Relaxed structures: amorphous Ta0.8Si0.2O2.06N0.23 on 4H-SiC

The learned potential PET-MAD made the insulator by melting and quenching. DFT then relaxed each cell, the stacks only partly.

A periodic stack with two interfaces, and hydrogen caps where the channel is cut (C120H24N8O72Si126Ta24), relaxed in r2SCAN:
374
Lattice="9.2284 5.328 0 -9.2284 5.328 0 0 0 45.6386" pbc="T T T"
Si -0.003 0.021 0.037
Si -4.614 2.7 0.034
Si -1.554 8.038 0.024
Si -1.542 2.684 0.058
Si -3.055 5.326 0.126
Si -0.04 5.328 0.118
Si 6.139 5.368 0.062
Si 1.487 8.005 0.054
C 3.054 1.772 0.493
C 4.562 4.449 0.451
C -3.087 1.8 0.639
C 0 1.788 0.645
C -7.679 4.461 0.574
C 1.541 4.462 0.625
C -3.076 7.131 0.644
C 3.059 7.134 0.622
C -1.545 4.431 0.732
C -4.615 4.455 0.667
C 7.673 4.471 0.68
C -0.04 7.115 0.653
Si -3.075 1.784 2.528
Si 0.003 1.777 2.52
Si -7.679 4.448 2.489
Si -4.621 4.442 2.522
Si 1.547 4.442 2.508
Si 4.596 4.436 2.458
Si 7.688 4.444 2.538
Si -6.157 7.097 2.453
Si -3.076 7.113 2.518
Si -0.012 7.105 2.533
Si 3.073 7.105 2.508
Si -1.54 4.434 2.566
C -1.538 0.888 3.142
C 1.538 0.888 3.142
C -6.152 3.552 3.142
C -3.076 3.552 3.142
C 0 3.552 3.142
C 3.076 3.552 3.142
C 6.152 3.552 3.142
C -4.614 6.216 3.142
C -1.538 6.216 3.142
C 1.538 6.216 3.142
C 4.614 6.216 3.142
C 0 8.88 3.142
Si -1.538 0.888 5.036
Si 1.538 0.888 5.036
Si -6.152 3.552 5.036
Si -3.076 3.552 5.036
Si 0 3.552 5.036
Si 3.076 3.552 5.036
Si 6.152 3.552 5.036
Si -4.614 6.216 5.036
Si -1.538 6.216 5.036
Si 1.538 6.216 5.036
Si 4.614 6.216 5.036
Si 0 8.88 5.036
C -3.076 1.776 5.666
C 0 1.776 5.666
C 3.076 1.776 5.666
C -7.69 4.44 5.666
C -4.614 4.44 5.666
C -1.538 4.44 5.666
C 1.538 4.44 5.666
C 4.614 4.44 5.666
C 7.69 4.44 5.666
C -3.076 7.104 5.666
C 0 7.104 5.666
C 3.076 7.104 5.666
Si -3.076 1.776 7.554
Si 0 1.776 7.554
Si 3.076 1.776 7.554
Si -7.69 4.44 7.554
Si -4.614 4.44 7.554
Si -1.538 4.44 7.554
Si 1.538 4.44 7.554
Si 4.614 4.44 7.554
Si 7.69 4.44 7.554
Si -3.076 7.104 7.554
Si 0 7.104 7.554
Si 3.076 7.104 7.554
C 0 0 8.178
C -4.614 2.664 8.178
C -1.538 2.664 8.178
C 1.538 2.664 8.178
C 4.614 2.664 8.178
C -6.152 5.328 8.178
C -3.076 5.328 8.178
C 0 5.328 8.178
C 3.076 5.328 8.178
C 6.152 5.328 8.178
C -1.538 7.992 8.178
C 1.538 7.992 8.178
Si 0 0 10.071
Si -4.614 2.664 10.071
Si -1.538 2.664 10.071
Si 1.538 2.664 10.071
Si 4.614 2.664 10.071
Si -6.152 5.328 10.071
Si -3.076 5.328 10.071
Si 0 5.328 10.071
Si 3.076 5.328 10.071
Si 6.152 5.328 10.071
Si -1.538 7.992 10.071
Si 1.538 7.992 10.071
C -3.076 1.776 10.702
C 0 1.776 10.702
C 3.076 1.776 10.702
C -7.69 4.44 10.702
C -4.614 4.44 10.702
C -1.538 4.44 10.702
C 1.538 4.44 10.702
C 4.614 4.44 10.702
C 7.69 4.44 10.702
C -3.076 7.104 10.702
C 0 7.104 10.702
C 3.076 7.104 10.702
H -3.076 1.776 11.772
H 0 1.776 11.772
H 3.076 1.776 11.772
H -7.69 4.44 11.772
H -4.614 4.44 11.772
H -1.538 4.44 11.772
H 1.538 4.44 11.772
H 4.614 4.44 11.772
H 7.69 4.44 11.772
H -3.076 7.104 11.772
H 0 7.104 11.772
H 3.076 7.104 11.772
H -3.076 1.776 15.632
H 0 1.776 15.632
H 3.076 1.776 15.632
H -7.69 4.44 15.632
H -4.614 4.44 15.632
H -1.538 4.44 15.632
H 1.538 4.44 15.632
H 4.614 4.44 15.632
H 7.69 4.44 15.632
H -3.076 7.104 15.632
H 0 7.104 15.632
H 3.076 7.104 15.632
C -3.076 1.776 16.702
C 0 1.776 16.702
C 3.076 1.776 16.702
C -7.69 4.44 16.702
C -4.614 4.44 16.702
C -1.538 4.44 16.702
C 1.538 4.44 16.702
C 4.614 4.44 16.702
C 7.69 4.44 16.702
C -3.076 7.104 16.702
C 0 7.104 16.702
C 3.076 7.104 16.702
Si 0 0 17.333
Si -4.614 2.664 17.333
Si -1.538 2.664 17.333
Si 1.538 2.664 17.333
Si 4.614 2.664 17.333
Si -6.152 5.328 17.333
Si -3.076 5.328 17.333
Si 0 5.328 17.333
Si 3.076 5.328 17.333
Si 6.152 5.328 17.333
Si -1.538 7.992 17.333
Si 1.538 7.992 17.333
C 0 0 19.227
C -4.614 2.664 19.227
C -1.538 2.664 19.227
C 1.538 2.664 19.227
C 4.614 2.664 19.227
C -6.152 5.328 19.227
C -3.076 5.328 19.227
C 0 5.328 19.227
C 3.076 5.328 19.227
C 6.152 5.328 19.227
C -1.538 7.992 19.227
C 1.538 7.992 19.227
Si -3.076 1.776 19.85
Si 0 1.776 19.85
Si 3.076 1.776 19.85
Si -7.69 4.44 19.85
Si -4.614 4.44 19.85
Si -1.538 4.44 19.85
Si 1.538 4.44 19.85
Si 4.614 4.44 19.85
Si 7.69 4.44 19.85
Si -3.076 7.104 19.85
Si 0 7.104 19.85
Si 3.076 7.104 19.85
C -3.076 1.776 21.738
C 0 1.776 21.738
C 3.076 1.776 21.738
C -7.69 4.44 21.738
C -4.614 4.44 21.738
C -1.538 4.44 21.738
C 1.538 4.44 21.738
C 4.614 4.44 21.738
C 7.69 4.44 21.738
C -3.076 7.104 21.738
C 0 7.104 21.738
C 3.076 7.104 21.738
Si -1.538 0.888 22.369
Si 1.538 0.888 22.369
Si -6.152 3.552 22.369
Si -3.076 3.552 22.369
Si 0 3.552 22.369
Si 3.076 3.552 22.369
Si 6.152 3.552 22.369
Si -4.614 6.216 22.369
Si -1.538 6.216 22.369
Si 1.538 6.216 22.369
Si 4.614 6.216 22.369
Si 0 8.88 22.369
C -1.538 0.888 24.262
C 1.538 0.888 24.262
C -6.152 3.552 24.262
C -3.076 3.552 24.262
C 0 3.552 24.262
C 3.076 3.552 24.262
C 6.152 3.552 24.262
C -4.614 6.216 24.262
C -1.538 6.216 24.262
C 1.538 6.216 24.262
C 4.614 6.216 24.262
C 0 8.88 24.262
Si 0.011 1.77 24.896
Si -4.62 4.44 24.9
Si -1.536 4.439 24.859
Si 1.541 4.436 24.87
Si 4.613 4.435 24.923
Si -6.151 7.1 24.886
Si -3.078 7.107 24.89
Si 0.013 7.107 24.904
Si 3.073 7.099 24.886
Si 6.153 7.098 24.874
Si -1.536 9.756 24.895
Si 1.541 9.761 24.89
C -1.528 4.429 26.719
C 1.553 4.419 26.736
C 6.169 7.085 26.747
C 0.027 1.756 26.808
C -4.623 4.431 26.827
C -6.144 7.088 26.761
C -3.074 7.099 26.78
C 0.044 7.097 26.808
C 3.088 7.081 26.755
C -1.531 9.727 26.797
C 1.549 9.749 26.767
C 4.619 4.42 26.876
Si -1.528 2.657 27.315
Si -3.059 5.312 27.34
Si 0.028 5.292 27.338
Si 1.579 2.67 27.404
Si -6.185 5.333 27.416
Si 3.05 5.325 27.41
Si 6.186 5.322 27.41
Si -1.515 7.94 27.411
Si 4.625 7.95 27.364
Si 0.01 10.613 27.386
Si -4.622 7.937 27.457
Si 1.609 7.992 27.482
O -1.547 2.703 28.927
O 1.78 2.819 29.034
O -2.89 5.366 28.975
O 6.369 5.372 29.021
O 4.596 7.83 28.978
O 0.054 10.445 29.021
N 0.038 5.212 29.075
O 2.832 5.409 29.054
O -6.391 5.473 29.076
O -4.754 7.71 29.098
O -1.48 7.659 29.063
N 1.853 8.136 29.202
Ta -1.45 5.994 30.017
Ta 1.211 9.655 30.324
Ta 1.528 4.635 30.419
Ta -6.079 7.039 30.375
Si -1.378 2.834 30.488
Ta 3.449 7.369 30.463
Si 6.223 5.67 30.59
O 4.712 5.964 30.936
O 0.166 2.96 31.014
O -2.041 4.208 31.048
O -1.92 1.458 31.145
O 2.734 3.341 31.283
N -7.704 6.072 31.318
O 2.254 6.133 31.325
O 6.653 4.347 31.4
O -4.22 3.004 31.508
O -0.061 8.826 31.466
O 2.708 8.948 31.531
O -0.003 5.46 31.562
O -5.004 6.004 31.582
O -2.035 6.763 31.818
Ta -1.649 8.474 32.448
Ta -4.821 4.315 32.555
Ta 0.583 1.747 32.682
Ta -1.284 4.869 32.949
O -0.577 3.264 33.423
O -3.146 4.766 33.37
O -3.357 8.455 33.552
O -0.46 0.574 33.774
O 1.977 2.126 33.814
O 5.012 5.914 33.976
O -0.778 8.54 34.144
O -5.202 3.251 34.174
O -0.692 5.924 34.373
Ta 5.248 4.265 34.815
Ta 5.013 7.404 35.258
O 3.707 3.49 35.517
N -5.452 5.766 35.493
N -2.3 1.983 35.557
Ta -0.579 7.358 35.639
Ta 2.623 1.892 35.71
Ta 8.33 5.83 35.714
O 6.762 4.547 35.842
O 1.334 6.745 35.822
O 0.82 1.263 35.995
O 4.122 6.091 36.417
O -2.195 6.873 36.39
O 0.037 9.295 36.467
O -4.118 3.253 36.901
Ta 2.341 5.91 37.153
Ta -5.199 5.249 37.305
O -1.336 4.365 37.412
Ta -2.278 2.816 37.524
N 1.727 4.148 37.53
O -1.166 1.111 37.578
N -6.133 6.905 37.742
O -0.228 7.135 37.729
O -6.651 4.156 37.76
Ta 0.902 8.716 38.098
O -3.608 5.368 38.343
Ta -1.844 6.151 38.361
O 2.121 7.092 38.545
Ta 2.155 2.866 38.851
O -2.647 7.686 39.114
O 0.088 9.801 39.292
O -2.257 2.389 39.36
O 0.655 1.993 39.508
O 6.54 4.996 39.489
Ta -1.196 0.749 39.699
O 3.622 3.775 39.745
O -0.827 5.637 39.861
Ta 5.447 3.343 40.269
O -4.439 7.154 41.138
Si -0.659 5.621 41.516
O 8.177 5.754 41.522
O 6.292 3.899 41.814
O -0.338 4.038 41.892
O -4.342 4.365 41.88
O 0.733 6.435 41.913
O -2.074 6.208 41.995
O 2.921 7.892 42.17
Ta -3.971 6.071 42.752
Si -5.348 3.66 42.956
Si 1.904 6.887 42.974
Ta 7.584 4.642 43.064
Si -0.138 3.651 43.449
N -5.775 5.131 43.761
O 1.22 2.874 43.949
O 2.68 5.702 43.86
O -4.452 7.615 43.909
O -4.585 2.692 44.045
O 9.093 5.324 44.038
O 6.279 5.48 44.04
O -1.54 8.306 44.019
O -1.393 2.805 44.054
O -0.101 5.144 44.134
O 1.312 7.919 44.076
O -2.941 5.314 44.162
Si -6.099 5.299 45.463
Si 2.985 5.416 45.503
Si -4.604 7.936 45.514
Si 1.501 2.695 45.59

A periodic stack with two interfaces, and hydrogen caps where the channel is cut (C120H24N8O72Si126Ta24), relaxed in r2SCAN:
374
Lattice="9.2284 5.328 0 -9.2284 5.328 0 0 0 45.6322" pbc="T T T"
Si 4.58 2.688 0.015
Si -0.036 5.317 0.047
Si -3.095 5.365 -0.002
Si 4.621 7.958 0.016
Si -0.014 10.625 0.027
Si 1.536 2.712 0.065
Si -1.558 7.998 0.095
Si 1.539 8.041 0.078
C 4.589 4.488 0.5
C -0.018 1.781 0.556
C -4.632 4.451 0.559
C -1.577 4.451 0.628
C -3.105 7.13 0.649
C -0.01 7.11 0.616
C 3.064 1.798 0.654
C 7.685 4.437 0.664
C -7.702 4.476 0.682
C 1.515 4.472 0.658
C 3.057 7.124 0.651
C 6.156 7.083 0.652
Si -0.005 1.773 2.498
Si 3.076 1.777 2.528
Si -7.69 4.448 2.54
Si -4.618 4.44 2.491
Si -1.549 4.438 2.517
Si 1.54 4.45 2.527
Si 7.687 4.442 2.533
Si 4.609 4.456 2.465
Si -3.084 7.108 2.531
Si 0.001 7.103 2.524
Si 3.075 7.102 2.52
Si 6.154 7.093 2.515
C -1.538 0.888 3.142
C 1.538 0.888 3.142
C -6.152 3.552 3.142
C -3.076 3.552 3.142
C 0 3.552 3.142
C 3.076 3.552 3.142
C 6.152 3.552 3.142
C -4.614 6.216 3.142
C -1.538 6.216 3.142
C 1.538 6.216 3.142
C 4.614 6.216 3.142
C 0 8.88 3.142
Si -1.538 0.888 5.036
Si 1.538 0.888 5.036
Si -6.152 3.552 5.036
Si -3.076 3.552 5.036
Si 0 3.552 5.036
Si 3.076 3.552 5.036
Si 6.152 3.552 5.036
Si -4.614 6.216 5.036
Si -1.538 6.216 5.036
Si 1.538 6.216 5.036
Si 4.614 6.216 5.036
Si 0 8.88 5.036
C -3.076 1.776 5.666
C 0 1.776 5.666
C 3.076 1.776 5.666
C -7.69 4.44 5.666
C -4.614 4.44 5.666
C -1.538 4.44 5.666
C 1.538 4.44 5.666
C 4.614 4.44 5.666
C 7.69 4.44 5.666
C -3.076 7.104 5.666
C 0 7.104 5.666
C 3.076 7.104 5.666
Si -3.076 1.776 7.554
Si 0 1.776 7.554
Si 3.076 1.776 7.554
Si -7.69 4.44 7.554
Si -4.614 4.44 7.554
Si -1.538 4.44 7.554
Si 1.538 4.44 7.554
Si 4.614 4.44 7.554
Si 7.69 4.44 7.554
Si -3.076 7.104 7.554
Si 0 7.104 7.554
Si 3.076 7.104 7.554
C 0 0 8.178
C -4.614 2.664 8.178
C -1.538 2.664 8.178
C 1.538 2.664 8.178
C 4.614 2.664 8.178
C -6.152 5.328 8.178
C -3.076 5.328 8.178
C 0 5.328 8.178
C 3.076 5.328 8.178
C 6.152 5.328 8.178
C -1.538 7.992 8.178
C 1.538 7.992 8.178
Si 0 0 10.071
Si -4.614 2.664 10.071
Si -1.538 2.664 10.071
Si 1.538 2.664 10.071
Si 4.614 2.664 10.071
Si -6.152 5.328 10.071
Si -3.076 5.328 10.071
Si 0 5.328 10.071
Si 3.076 5.328 10.071
Si 6.152 5.328 10.071
Si -1.538 7.992 10.071
Si 1.538 7.992 10.071
C -3.076 1.776 10.702
C 0 1.776 10.702
C 3.076 1.776 10.702
C -7.69 4.44 10.702
C -4.614 4.44 10.702
C -1.538 4.44 10.702
C 1.538 4.44 10.702
C 4.614 4.44 10.702
C 7.69 4.44 10.702
C -3.076 7.104 10.702
C 0 7.104 10.702
C 3.076 7.104 10.702
H -3.076 1.776 11.772
H 0 1.776 11.772
H 3.076 1.776 11.772
H -7.69 4.44 11.772
H -4.614 4.44 11.772
H -1.538 4.44 11.772
H 1.538 4.44 11.772
H 4.614 4.44 11.772
H 7.69 4.44 11.772
H -3.076 7.104 11.772
H 0 7.104 11.772
H 3.076 7.104 11.772
H -3.076 1.776 15.632
H 0 1.776 15.632
H 3.076 1.776 15.632
H -7.69 4.44 15.632
H -4.614 4.44 15.632
H -1.538 4.44 15.632
H 1.538 4.44 15.632
H 4.614 4.44 15.632
H 7.69 4.44 15.632
H -3.076 7.104 15.632
H 0 7.104 15.632
H 3.076 7.104 15.632
C -3.076 1.776 16.702
C 0 1.776 16.702
C 3.076 1.776 16.702
C -7.69 4.44 16.702
C -4.614 4.44 16.702
C -1.538 4.44 16.702
C 1.538 4.44 16.702
C 4.614 4.44 16.702
C 7.69 4.44 16.702
C -3.076 7.104 16.702
C 0 7.104 16.702
C 3.076 7.104 16.702
Si 0 0 17.333
Si -4.614 2.664 17.333
Si -1.538 2.664 17.333
Si 1.538 2.664 17.333
Si 4.614 2.664 17.333
Si -6.152 5.328 17.333
Si -3.076 5.328 17.333
Si 0 5.328 17.333
Si 3.076 5.328 17.333
Si 6.152 5.328 17.333
Si -1.538 7.992 17.333
Si 1.538 7.992 17.333
C 0 0 19.227
C -4.614 2.664 19.227
C -1.538 2.664 19.227
C 1.538 2.664 19.227
C 4.614 2.664 19.227
C -6.152 5.328 19.227
C -3.076 5.328 19.227
C 0 5.328 19.227
C 3.076 5.328 19.227
C 6.152 5.328 19.227
C -1.538 7.992 19.227
C 1.538 7.992 19.227
Si -3.076 1.776 19.85
Si 0 1.776 19.85
Si 3.076 1.776 19.85
Si -7.69 4.44 19.85
Si -4.614 4.44 19.85
Si -1.538 4.44 19.85
Si 1.538 4.44 19.85
Si 4.614 4.44 19.85
Si 7.69 4.44 19.85
Si -3.076 7.104 19.85
Si 0 7.104 19.85
Si 3.076 7.104 19.85
C -3.076 1.776 21.738
C 0 1.776 21.738
C 3.076 1.776 21.738
C -7.69 4.44 21.738
C -4.614 4.44 21.738
C -1.538 4.44 21.738
C 1.538 4.44 21.738
C 4.614 4.44 21.738
C 7.69 4.44 21.738
C -3.076 7.104 21.738
C 0 7.104 21.738
C 3.076 7.104 21.738
Si -1.538 0.888 22.369
Si 1.538 0.888 22.369
Si -6.152 3.552 22.369
Si -3.076 3.552 22.369
Si 0 3.552 22.369
Si 3.076 3.552 22.369
Si 6.152 3.552 22.369
Si -4.614 6.216 22.369
Si -1.538 6.216 22.369
Si 1.538 6.216 22.369
Si 4.614 6.216 22.369
Si 0 8.88 22.369
C -1.538 0.888 24.262
C 1.538 0.888 24.262
C -6.152 3.552 24.262
C -3.076 3.552 24.262
C 0 3.552 24.262
C 3.076 3.552 24.262
C 6.152 3.552 24.262
C -4.614 6.216 24.262
C -1.538 6.216 24.262
C 1.538 6.216 24.262
C 4.614 6.216 24.262
C 0 8.88 24.262
Si 0.007 1.763 24.908
Si -7.689 4.442 24.922
Si -4.609 4.437 24.887
Si -1.539 4.437 24.874
Si 1.538 4.443 24.866
Si 4.615 4.438 24.875
Si -6.148 7.092 24.892
Si -3.083 7.098 24.899
Si -0.002 7.104 24.867
Si 3.082 7.103 24.908
Si 6.155 7.096 24.915
Si -1.528 9.769 24.903
C -4.585 4.421 26.742
C -1.525 4.427 26.742
C 1.544 4.446 26.728
C 4.619 4.426 26.737
C -0.006 7.099 26.732
C 0.03 1.742 26.82
C -7.675 4.431 26.841
C -6.139 7.067 26.775
C -3.086 7.083 26.823
C 3.095 7.096 26.817
C 6.178 7.068 26.828
C -1.51 9.756 26.798
Si 1.565 2.668 27.343
Si 0.009 5.326 27.317
Si -1.499 2.652 27.383
Si 4.598 2.66 27.385
Si -6.096 5.279 27.443
Si -3.064 5.277 27.398
Si 3.09 5.316 27.372
Si 6.156 5.271 27.4
Si -1.538 7.974 27.362
Si 1.536 7.967 27.384
Si -4.578 2.667 27.462
Si 0.022 10.629 27.535
O -4.511 2.8 29.044
O -1.35 2.819 28.996
O 4.43 2.811 29.05
O 1.765 2.877 28.951
O 6.13 4.961 29.022
O 3.103 5.109 29.013
O -0.067 5.426 28.976
O 1.336 7.837 29.003
O -1.551 7.936 29.033
O -2.996 5.13 29.057
O -5.898 5.161 29.058
O -0.03 10.562 29.183
Si 3.081 3.587 29.612
Ta -1.527 4.249 30.258
Ta 0.119 7.037 30.264
Ta -4.689 4.379 30.4
Ta -2.391 9.22 30.427
O 1.69 1.151 30.799
O -1.24 6.001 31.082
O -0.575 8.66 31.07
O 2.903 3.538 31.201
O -2.937 3.659 31.208
Ta -8.973 5.278 31.211
O 0.013 3.71 31.34
O 7.454 5.381 31.3
O 3.605 8.426 31.466
N -4.613 5.829 31.584
O 1.423 6.928 31.618
O -3.351 8.274 31.773
Ta 1.341 2.603 31.961
Si 2.291 8.146 32.301
O 1.419 9.514 32.263
O 0.066 1.26 32.589
Si -3.812 6.885 32.551
O -2.465 6.244 33.321
O 1.859 3.053 33.788
O 2.594 7.729 33.855
O -4.601 7.26 34.018
Ta -1.164 5.518 34.419
O 0.391 6.465 34.44
O -0.598 3.764 34.453
O 0.682 9.273 35.005
O 0.115 1.254 35.344
Ta 0.963 2.957 35.415
Ta 1.555 7.755 35.445
Ta -4.912 6.771 35.79
O -4.635 4.936 36.021
O -1.817 5.819 36.132
O 2.594 1.994 36.163
O -1.712 8.998 36.234
Ta -0.363 10.394 36.319
O 1.542 4.453 36.52
O 3.069 8.097 36.609
O 0.218 7.27 36.914
O -3.678 7.474 36.977
O -0.44 3.156 37.146
Ta -1.659 7.438 37.247
O -3.179 2.76 37.277
O 7.715 6.085 37.481
O 0.89 9.945 37.518
Ta -4.8 3.759 37.583
Si -1.695 2.325 37.777
Ta 0.884 4.391 38.347
O -5.887 5.242 38.282
O -3.469 4.639 39.023
O -0.668 5.192 39.052
O 2.243 5.527 39.091
O -1.604 7.842 39.105
O 3.578 8.166 39.191
Ta -7.356 4.594 39.277
O -1.548 2.608 39.407
O 1.156 2.923 39.379
O 0.47 0.44 39.678
N 0.973 8.15 39.681
Ta 2.392 7.05 40.215
Ta -2.17 4.42 40.27
Ta -0.058 1.888 40.77
Ta -0.687 7.606 40.794
O -6.718 4.761 41.047
N -1.979 6.121 41.352
N 0.796 6.281 41.447
O -2.992 3.341 41.546
O -1.503 1.012 41.609
O -0.211 3.662 41.589
O -4.761 6.807 41.735
O 2.533 3.652 41.828
O 4.609 6.324 41.843
O -2.358 8.632 41.876
O 2.753 7.928 42.044
O -0.143 9.138 42.005
O 1.247 1.231 42.062
Ta 1.092 4.822 42.625
Ta -2.966 1.764 42.748
Ta 2.908 2.063 42.732
Ta -3.129 6.964 42.655
Ta -7.496 4.354 42.794
Si 3.568 6.84 43.021
Si -1.461 9.543 43.132
N 6.572 5.296 43.81
N 2.678 5.615 43.809
N -6.416 5.497 43.889
O -1.786 2.663 44.001
O -0.091 5.218 44.045
O -3.084 5.607 43.995
N 4.699 7.659 43.974
O -4.709 7.89 43.977
O -1.661 8.073 44.046
O -0.05 10.307 43.991
O 1.687 2.903 44.076
O 1.595 8.252 44.096
Si 6.204 5.329 45.525
Si 2.989 5.393 45.527
Si -1.592 2.676 45.624
Si -6.194 5.364 45.615
